Relaxed crystal structures

Ba2ScGaO5 (Imma), relaxed in PBEsol:
{"group": "Imma", "cell": {"a": 5.869, "b": 15.29, "c": 6.011}, "sites": [["Ba", "8h", 0, 0.1181, 0.5023], ["Sc", "4a", 0, 0, 0], ["Ga", "4e", 0, 0.25, 0.0596], ["O", "4c", 0.25, 0.25, 0.25], ["O", "8g", 0.25, 0.0106, 0.25], ["O", "8h", 0, 0.1417, 0.9332]]}

Ba2BiScO5 (Ima2), relaxed in r2SCAN:
{"group": "Ima2", "cell": {"a": 17.895, "b": 5.872, "c": 5.853}, "sites": [["Ba", "8c", 0.1028, -0.0053, 0.5], ["Sc", "4a", 0, 0, -0.0041], ["Bi", "4b", 0.25, 0.9804, 0.9904], ["O", "8c", 1.001, 0.2509, 0.2439], ["O", "8c", 0.1242, -0.0081, -0.0082], ["O", "4b", 0.25, 0.8516, 0.6464]]}

Ba2LaScO5 (Ima2), relaxed in r2SCAN:
{"group": "Ima2", "cell": {"a": 18.141, "b": 5.89, "c": 5.856}, "sites": [["Ba", "8c", 0.1, 0.0048, 0.5], ["Sc", "4a", 0, 0, 0.0022], ["La", "4b", 0.25, 0.9629, 0.9666], ["O", "8c", 0.9972, 0.2516, 0.2509], ["O", "8c", 0.1252, 0.018, 0.0075], ["O", "4b", 0.25, 0.9221, 0.5627]]}

Ba2ScInO5 (Ima2), relaxed in r2SCAN:
{"group": "Ima2", "cell": {"a": 16.342, "b": 6.167, "c": 5.993}, "sites": [["Ba", "8c", 0.1098, 0.0171, 0.5], ["In", "4a", 0, 0, 0.0041], ["Sc", "4b", 0.25, 0.9294, 0.9723], ["O", "8c", 0.9903, 0.2538, 0.2506], ["O", "8c", 0.1404, 0.0567, 0.0174], ["O", "4b", 0.25, 0.8409, 0.6537]]}

Ba2ScInO5 (P4/nmm), relaxed in r2SCAN:
{"group": "P4/nmm", "origin": 2, "cell": {"a": 5.91, "c": 8.26}, "sites": [["Ba", "2a", 0.75, 0.25, 0], ["Ba", "2b", 0.75, 0.25, 0.5], ["Sc", "2c", 0.25, 0.25, 0.2383], ["In", "2c", 0.25, 0.25, 0.7518], ["O", "2c", 0.25, 0.25, 0.0034], ["O", "8j", 0.4959, 0.4959, 0.2807]]}

Ba2ScInO5 (Pmc21), relaxed in r2SCAN:
{"group": "Pmc2_1", "cell": {"a": 4.034, "b": 6.007, "c": 11.878}, "sites": [["Ba", "2a", 0, 0.0212, 0.37], ["Ba", "2a", 0, 0.5119, 0.1242], ["Sc", "2b", 0.5, -0.0115, 0.128], ["In", "2b", 0.5, 0.4933, 0.3655], ["O", "2b", 0.5, 0.7554, -0.0049], ["O", "2b", 0.5, 0.7753, 0.2533], ["O", "2b", 0.5, 0.2704, 0.2308], ["O", "2a", 0, 0.0521, 0.0942], ["O", "2a", 0, 0.57, 0.4023]]}
